Relaxed surfaces of Mg3Hg2Se5 (C2)

Miller indices refer to the conventional cell with roughly a = 13.4 Å, b = 6.0 Å, c = 9.5 Å, beta = 135.0°. A slab's termination, or an adsorbate's site, needn't be the most stable one. Unless it was free, the lattice is the bulk crystal's, which may come from another functional.

A (22-3) slab (10 Hg, 15 Mg and 25 Se atoms), relaxed in r2SCAN+rVV10 with the first 10 atoms held:
50
Lattice="7.3379 0 0 2.3563 17.3668 0 0 0 22.9862" pbc="T T F"
Se 4.82 6.027 11.419
Se 7.253 2.536 11.505
Mg 4.865 3.47 11.512
Mg 2.426 6.939 11.501
Se 2.486 9.504 11.49
Hg 7.31 10.401 11.506
Se 7.338 13.068 11.495
Hg 4.799 13.875 11.479
Mg 9.677 17.344 11.494
Se 4.766 16.54 11.568
Se 7.343 2.592 6.958
Se 4.838 16.515 7.003
Se 5.056 6.085 7.107
Se 2.542 9.662 7.092
Se 7.338 13.2 7.146
Mg 0.313 0.215 7.671
Mg 5.182 3.653 7.677
Mg 5.093 14.128 7.719
Hg 2.829 7.19 7.786
Hg 7.638 10.718 7.789
Hg 1.083 3.402 9.205
Hg 5.936 17.31 9.247
Mg 6.073 6.909 9.298
Mg 3.581 10.403 9.317
Se 3.523 12.972 9.303
Mg 8.467 13.913 9.312
Se 3.665 2.622 9.401
Se 5.969 9.476 9.389
Se 8.522 16.479 9.381
Se 1.145 6.073 9.464
Se 8.404 16.429 13.527
Se 3.695 2.572 13.61
Se 1.217 6.101 13.603
Se 3.512 12.928 13.61
Mg 3.663 0.004 13.688
Hg 5.947 6.823 13.739
Se 6.003 9.524 13.671
Mg 3.587 10.364 13.688
Mg 8.47 13.865 13.706
Hg 1.116 3.427 13.751
Hg 0.332 0.231 15.214
Hg 5.224 14.123 15.21
Mg 5.172 3.667 15.325
Mg 2.724 7.141 15.338
Mg 7.608 10.582 15.29
Se 2.479 9.566 15.829
Se 7.451 13.015 15.873
Se 4.965 16.597 15.895
Se 7.375 2.679 16.034
Se 4.886 6.055 16.018

A (42-1) slab (10 Hg, 15 Mg and 25 Se atoms), relaxed in r2SCAN+rVV10 with the first 10 atoms held:
50
Lattice="7.3813 0 0 2.5351 17.3316 0 0 0 22.9553" pbc="T T F"
Se 1.276 0.903 11.402
Se 3.679 7.86 11.423
Mg 3.685 0.024 11.47
Mg 1.246 3.464 11.496
Se 6.208 4.299 11.548
Hg 6.189 6.962 11.465
Mg 3.725 10.422 11.498
Se 8.663 11.181 11.479
Hg 8.664 13.851 11.492
Se 6.172 14.801 11.553
Se 6.084 4.311 6.974
Se 6.227 14.724 6.96
Se 1.136 0.69 7.129
Se 3.657 7.636 7.123
Se 8.493 11.236 7.134
Mg 5.9 6.709 7.717
Mg 8.379 13.667 7.698
Mg 5.935 17.107 7.684
Hg 0.906 3.173 7.755
Hg 3.337 10.113 7.786
Hg 5.03 3.531 9.242
Hg 5.13 13.942 9.203
Mg 7.38 0.007 9.319
Mg 2.51 6.935 9.285
Se 7.49 7.846 9.293
Mg 7.436 10.423 9.306
Se 2.552 14.774 9.332
Se 4.942 0.822 9.374
Se 2.481 4.385 9.462
Se 5.02 11.269 9.453
Se 4.914 0.948 13.513
Se 5.009 11.306 13.521
Se 2.485 4.286 13.589
Se 7.434 7.889 13.645
Se 2.599 14.788 13.637
Hg 0.101 0.166 13.72
Mg 4.927 3.505 13.682
Hg 2.602 6.984 13.732
Mg 7.431 10.454 13.652
Mg 4.99 13.872 13.676
Hg 3.347 10.179 15.232
Mg 8.381 13.713 15.237
Hg 5.863 17.079 15.225
Mg 0.916 3.29 15.288
Mg 5.886 6.733 15.25
Se 6.084 4.313 15.794
Se 8.483 11.279 15.826
Se 6.123 14.598 15.848
Se 1.133 0.891 16.02
Se 3.697 7.727 16

A (001) slab (8 Hg, 12 Mg and 20 Se atoms), relaxed in r2SCAN+rVV10:
40
Lattice="6.0136 0 0 0 13.3873 0 0 0 27.8021" pbc="T T F"
Se 1.134 4.486 7.6
Se 4.411 11.492 7.679
Hg 4.525 9.147 8.382
Hg 2.95 3.644 8.946
Se 1.573 0.577 9.14
Se 4.153 6.885 9.189
Mg 0.183 11.926 9.352
Mg 0.195 5.414 9.715
Mg 3.117 12.135 9.848
Se 1.65 10.003 10.345
Se 4.771 3.415 10.665
Mg 0.204 1.337 11.092
Mg 3.036 7.935 11.215
Se 4.741 12.661 11.762
Se 1.443 6.095 11.939
Hg 3.146 4.178 12.644
Hg 0.309 10.493 12.573
Se 1.673 1.944 13.083
Se 4.627 8.553 13.177
Mg 3.156 13.367 13.74
Mg 0.149 6.655 14.062
Se 1.62 11.469 14.625
Se 4.679 4.691 14.719
Hg 0.139 2.457 15.158
Hg 3.316 9.529 15.229
Se 4.449 0.54 15.863
Se 1.735 7.361 16.04
Mg 0.03 12.087 16.587
Mg 3.21 5.298 16.71
Se 1.764 3.22 17.137
Se 4.656 10.019 17.457
Mg 0.111 7.887 17.954
Mg 3.202 1.221 18.087
Mg 3.19 8.096 18.45
Se 1.146 13.138 18.613
Se 4.58 6.058 18.663
Hg 5.957 2.991 18.856
Hg 1.518 10.875 19.42
Se 1.404 8.53 20.123
Se 4.141 2.149 20.202

A (20-1) slab (8 Hg, 12 Mg and 20 Se atoms), relaxed in r2SCAN+rVV10:
40
Lattice="6.0136 0 0 0 13.4822 0 0 0 27.7071" pbc="T T F"
Se 1.212 10.596 7.242
Hg 0.968 8.276 7.986
Se 1.719 5.882 8.334
Se 4.75 12.689 8.282
Hg 2.971 0.772 8.948
Mg 3.095 10.725 8.917
Mg 0.211 4.453 9.645
Se 4.469 8.7 9.704
Se 1.169 2.098 10.109
Mg 3.007 6.775 10.395
Mg 5.89 13.296 10.506
Se 1.505 11.404 11.016
Se 4.338 4.716 11.246
Mg 5.909 9.455 11.632
Mg 2.926 2.693 11.971
Se 1.386 7.434 12.324
Se 4.365 0.635 12.407
Hg 2.754 12.049 13.221
Hg 5.966 5.445 13.377
Se 4.552 10.116 13.734
Se 1.545 3.395 13.973
Hg 2.96 8.066 14.33
Hg 5.761 1.462 14.486
Se 1.358 12.876 15.3
Se 4.393 6.077 15.384
Mg 5.932 10.818 15.736
Mg 2.902 4.056 16.075
Se 1.331 8.796 16.461
Se 4.512 2.108 16.692
Mg 2.883 0.215 17.201
Mg 0 6.737 17.313
Se 4.176 11.413 17.598
Se 1.462 4.811 18.004
Mg 3.217 9.058 18.062
Mg 0.088 2.786 18.79
Hg 5.978 12.74 18.76
Se 1.743 0.822 19.425
Se 4.726 7.629 19.373
Hg 3.975 5.236 19.721
Se 4.219 2.916 20.465

A (22-3) slab (16 Hg, 24 Mg and 40 Se atoms), relaxed in r2SCAN+rVV10 with the first 22 atoms held:
80
Lattice="7.3379 0 0 2.3563 17.3668 0 0 0 29.3739" pbc="T T F"
Se 4.766 16.54 11.568
Se 8.435 16.439 13.548
Se 3.745 2.549 13.62
Hg 1.231 3.447 13.635
Se 1.259 6.113 13.624
Hg 6.058 6.92 13.608
Mg 3.598 10.389 13.623
Se 3.53 12.949 13.634
Mg 8.48 13.882 13.641
Mg 6.041 17.352 13.63
Se 6.024 9.586 13.697
Se 2.356 9.484 15.677
Se 7.36 12.962 15.749
Hg 9.673 17.332 15.737
Se 7.283 2.631 15.826
Mg 4.857 3.435 15.752
Se 4.789 5.994 15.763
Mg 2.401 6.928 15.77
Mg 7.3 10.397 15.759
Hg 4.846 13.859 15.765
Se 4.874 16.525 15.753
Se 3.615 2.53 17.806
Se 7.355 2.599 6.938
Se 4.851 16.527 7.014
Se 5.071 6.09 7.085
Se 2.575 9.676 7.078
Se 7.377 13.216 7.138
Mg 0.329 0.231 7.69
Mg 5.203 3.664 7.683
Mg 5.136 14.144 7.735
Hg 2.851 7.206 7.789
Hg 7.674 10.735 7.794
Hg 1.113 3.416 9.169
Mg 6.108 6.926 9.258
Mg 3.628 10.426 9.289
Se 3.576 12.993 9.335
Mg 8.522 13.939 9.291
Hg 5.949 17.317 9.26
Se 3.688 2.633 9.412
Se 6.012 9.49 9.399
Se 8.539 16.502 9.409
Se 1.175 6.087 9.472
Se 4.865 6.047 11.377
Mg 7.322 0.009 11.533
Se 7.277 2.569 11.47
Mg 4.872 3.483 11.532
Mg 2.455 6.932 11.523
Se 2.53 9.508 11.453
Hg 7.35 10.388 11.542
Se 7.39 13.07 11.46
Hg 4.858 13.873 11.537
Hg 3.638 10.403 17.815
Mg 8.494 13.864 17.848
Mg 1.218 3.454 17.866
Se 1.315 6.024 17.912
Hg 6.13 6.909 17.865
Se 6.173 9.585 17.919
Se 8.429 16.429 17.928
Mg 6.022 17.335 17.874
Se 3.593 13.073 17.995
Se 7.233 12.956 19.9
Se 7.356 2.618 19.973
Se 4.826 6.046 20.046
Se 2.345 9.458 19.972
Se 4.87 16.456 19.99
Hg 4.748 3.349 20.121
Mg 2.413 6.896 20.101
Mg 7.306 10.394 20.119
Mg 4.848 13.889 20.112
Hg 9.633 17.315 20.179
Hg 4.041 10.633 21.593
Hg 8.851 14.11 21.599
Mg 3.99 0.191 21.701
Mg 1.529 3.664 21.705
Mg 6.429 7.105 21.671
Se 1.293 6.083 22.229
Se 6.27 9.534 22.273
Se 3.78 13.106 22.304
Se 3.688 2.577 22.395
Se 8.536 16.555 22.441

A (30-2) slab (16 Hg, 24 Mg and 40 Se atoms), relaxed in r2SCAN+rVV10 with the first 24 atoms held:
80
Lattice="6.0136 0 0 0 21.2747 0 0 0 29.3148" pbc="T T F"
Se 4.515 17.034 11.534
Se 4.45 12.845 11.55
Se 1.508 10.803 13.539
Se 1.444 14.992 13.523
Mg 0.001 0.089 13.613
Hg 6.008 4.353 13.624
Se 1.603 6.481 13.597
Hg 6.008 8.608 13.57
Mg 0.001 12.872 13.581
Mg 0.021 17.118 13.597
Se 1.508 2.158 13.655
Se 1.444 19.243 13.671
Se 4.45 0.116 15.644
Mg 3.028 2.242 15.718
Mg 3.007 6.487 15.734
Hg 3.001 10.752 15.745
Se 4.61 12.879 15.718
Hg 3.001 15.007 15.691
Se 4.515 17.202 15.66
Mg 3.007 19.271 15.702
Se 4.45 4.368 15.792
Se 4.515 8.557 15.776
Se 1.508 2.326 17.781
Se 1.444 6.515 17.765
Se 4.732 8.573 7.048
Se 4.608 12.867 6.964
Se 4.537 17.068 6.965
Se 4.68 4.214 7.112
Se 4.606 0.035 7.169
Mg 3.413 2.148 7.742
Mg 3.386 14.952 7.66
Mg 3.421 19.188 7.712
Hg 3.519 6.418 7.788
Hg 3.433 10.68 7.775
Hg 5.888 17.055 9.209
Mg 0.028 0.058 9.258
Se 1.462 2.188 9.331
Mg 0.042 4.317 9.253
Mg 0.028 8.576 9.253
Hg 5.879 12.87 9.251
Se 1.484 19.225 9.328
Se 1.463 6.449 9.441
Se 1.566 14.96 9.395
Se 1.464 10.692 9.473
Se 4.647 0.078 11.446
Se 4.559 4.422 11.38
Se 4.494 8.596 11.351
Hg 3.058 2.226 11.507
Mg 3.024 6.486 11.482
Mg 3.039 10.705 11.503
Mg 3.002 14.964 11.516
Hg 3.01 19.247 11.524
Hg 0.003 0.113 17.791
Mg 6.009 4.396 17.799
Mg 0.032 8.655 17.811
Mg 0.017 12.874 17.833
Hg 0.051 17.134 17.808
Se 1.552 14.938 17.935
Se 1.64 19.282 17.869
Se 1.487 10.764 17.963
Se 4.471 8.668 19.841
Se 4.573 4.4 19.92
Se 4.47 12.91 19.874
Se 4.491 0.134 19.987
Se 4.469 17.172 19.984
Hg 2.881 2.305 20.106
Hg 2.872 6.49 20.064
Mg 3.035 10.784 20.061
Mg 3.049 15.043 20.061
Mg 3.034 19.302 20.057
Hg 0.426 8.68 21.54
Hg 0.512 12.942 21.527
Mg 0.414 0.172 21.603
Mg 0.406 17.212 21.573
Mg 0.379 4.408 21.655
Se 1.6 19.325 22.146
Se 1.674 15.146 22.203
Se 1.531 2.292 22.349
Se 1.725 10.787 22.267
Se 1.601 6.493 22.351

A (42-1) slab (16 Hg, 24 Mg and 40 Se atoms), relaxed in r2SCAN+rVV10 with the first 24 atoms held:
80
Lattice="7.3813 0 0 2.5351 17.3316 0 0 0 29.3184" pbc="T T F"
Se 6.208 4.299 11.548
Se 6.172 14.801 11.553
Se 4.877 0.938 13.544
Se 5.009 11.313 13.523
Hg 0.006 0.04 13.586
Mg 4.923 3.501 13.619
Se 2.48 4.26 13.6
Hg 2.481 6.929 13.613
Mg 7.418 10.434 13.591
Mg 4.98 13.874 13.617
Se 7.37 7.879 13.674
Se 2.56 14.709 13.67
Se 6.207 4.391 15.644
Hg 3.679 0.007 15.734
Mg 1.235 3.513 15.712
Mg 6.178 6.952 15.738
Hg 3.74 10.45 15.707
Se 8.61 11.348 15.665
Mg 8.656 13.91 15.74
Se 6.213 14.67 15.721
Se 1.187 0.957 15.795
Se 3.758 7.787 15.791
Se 2.427 4.426 17.786
Se 2.56 14.801 17.765
Se 6.072 4.297 6.978
Se 6.214 14.72 6.972
Se 1.12 0.682 7.109
Se 3.628 7.627 7.108
Se 8.468 11.22 7.12
Mg 5.866 6.695 7.72
Mg 8.36 13.646 7.708
Mg 5.911 17.099 7.705
Hg 0.896 3.159 7.768
Hg 3.313 10.102 7.788
Hg 5.016 3.533 9.247
Hg 5.112 13.936 9.209
Mg 2.468 6.917 9.258
Se 7.446 7.821 9.312
Mg 7.396 10.395 9.276
Se 2.529 14.753 9.346
Mg 9.882 17.315 9.282
Se 4.919 0.82 9.394
Se 2.463 4.369 9.481
Se 4.99 11.261 9.461
Se 1.24 0.875 11.362
Se 3.635 7.849 11.385
Se 8.627 11.154 11.441
Mg 3.668 0.03 11.495
Mg 1.245 3.439 11.528
Hg 6.144 6.966 11.514
Mg 3.706 10.423 11.518
Hg 8.659 13.825 11.523
Mg 7.35 0.034 17.823
Hg 4.943 3.502 17.802
Mg 2.445 6.996 17.827
Hg 7.39 10.422 17.832
Mg 4.968 13.9 17.805
Se 7.372 7.743 17.878
Se 4.914 0.838 17.954
Se 4.883 11.34 17.958
Se 1.2 0.851 19.926
Se 3.719 7.86 19.87
Se 6.179 14.827 19.863
Se 6.159 4.438 20.003
Mg 6.136 7.001 20.041
Se 8.696 11.35 19.99
Mg 3.631 0.049 20.079
Hg 1.334 3.549 20.084
Mg 3.699 10.42 20.076
Hg 8.753 14.065 20.077
Mg 4.609 3.284 21.606
Hg 2.058 6.734 21.591
Mg 7.098 10.27 21.59
Hg 4.598 13.63 21.582
Mg 9.548 17.187 21.629
Se 4.802 0.868 22.176
Se 7.202 7.84 22.2
Se 4.847 11.155 22.235
Se 2.421 4.283 22.356
Se 2.405 14.79 22.372

A (101) slab (16 Hg, 24 Mg and 40 Se atoms), relaxed in r2SCAN+rVV10 with the first 22 atoms held:
80
Lattice="6.0136 0 0 0 21.2099 0 0 0 29.3477" pbc="T T F"
Se 4.515 19.146 11.551
Se 1.508 8.41 13.542
Hg 3.001 2.077 13.61
Mg 3.028 6.347 13.61
Hg 3.001 10.616 13.61
Se 1.444 12.784 13.613
Mg 3.007 14.814 13.601
Se 1.603 16.952 13.61
Mg 3.007 19.089 13.62
Se 1.444 21.119 13.608
Se 1.508 4.283 13.678
Se 4.61 2.088 15.738
Mg 0.001 4.225 15.747
Se 4.45 6.256 15.735
Hg 6.008 8.424 15.738
Mg 0.021 12.693 15.738
Se 4.515 14.757 15.67
Hg 6.008 16.962 15.738
Se 4.45 19.13 15.74
Mg 0.001 21.161 15.728
Se 4.515 10.63 15.806
Se 1.508 21.103 17.797
Se 4.436 10.61 6.908
Se 4.48 19.132 6.971
Se 4.319 2.076 7.1
Se 4.309 6.487 7.119
Se 4.311 14.963 7.104
Mg 5.629 0.031 7.696
Mg 5.628 8.534 7.69
Mg 5.611 17.016 7.707
Hg 5.477 4.282 7.771
Hg 5.562 12.804 7.753
Hg 3.108 10.595 9.159
Hg 3.159 19.143 9.233
Mg 2.964 2.123 9.258
Mg 2.973 6.419 9.288
Mg 2.982 14.871 9.272
Se 1.524 16.98 9.322
Se 1.462 0.047 9.403
Se 1.574 4.273 9.364
Se 1.443 8.477 9.406
Se 1.529 12.762 9.459
Se 4.472 2.065 11.378
Se 4.566 10.61 11.445
Se 4.417 14.763 11.441
Mg 0.009 0.017 11.512
Hg 5.98 4.268 11.51
Se 4.417 6.443 11.453
Mg 5.984 8.481 11.513
Mg 6.003 12.732 11.514
Hg 5.993 16.912 11.514
Hg 2.986 2.128 17.834
Mg 2.997 6.308 17.834
Mg 2.978 10.559 17.835
Hg 2.973 14.772 17.838
Mg 3.016 19.023 17.835
Se 1.41 4.276 17.907
Se 1.559 8.429 17.903
Se 1.41 12.597 17.894
Se 1.465 16.975 17.97
Se 4.535 6.278 19.889
Se 4.45 10.562 19.942
Se 4.469 18.993 19.945
Se 4.531 2.06 20.025
Se 4.581 14.767 19.984
Mg 5.989 4.169 20.076
Mg 5.98 12.621 20.06
Mg 5.97 16.917 20.09
Hg 0.152 21.106 20.115
Hg 0.101 8.445 20.189
Mg 2.604 2.024 21.641
Hg 2.555 6.236 21.595
Hg 2.471 14.757 21.577
Mg 2.621 10.506 21.658
Mg 2.622 19.008 21.652
Se 1.305 4.077 22.243
Se 1.302 12.553 22.228
Se 1.312 16.964 22.248
Se 1.429 8.429 22.44
Se 1.473 21.118 22.376
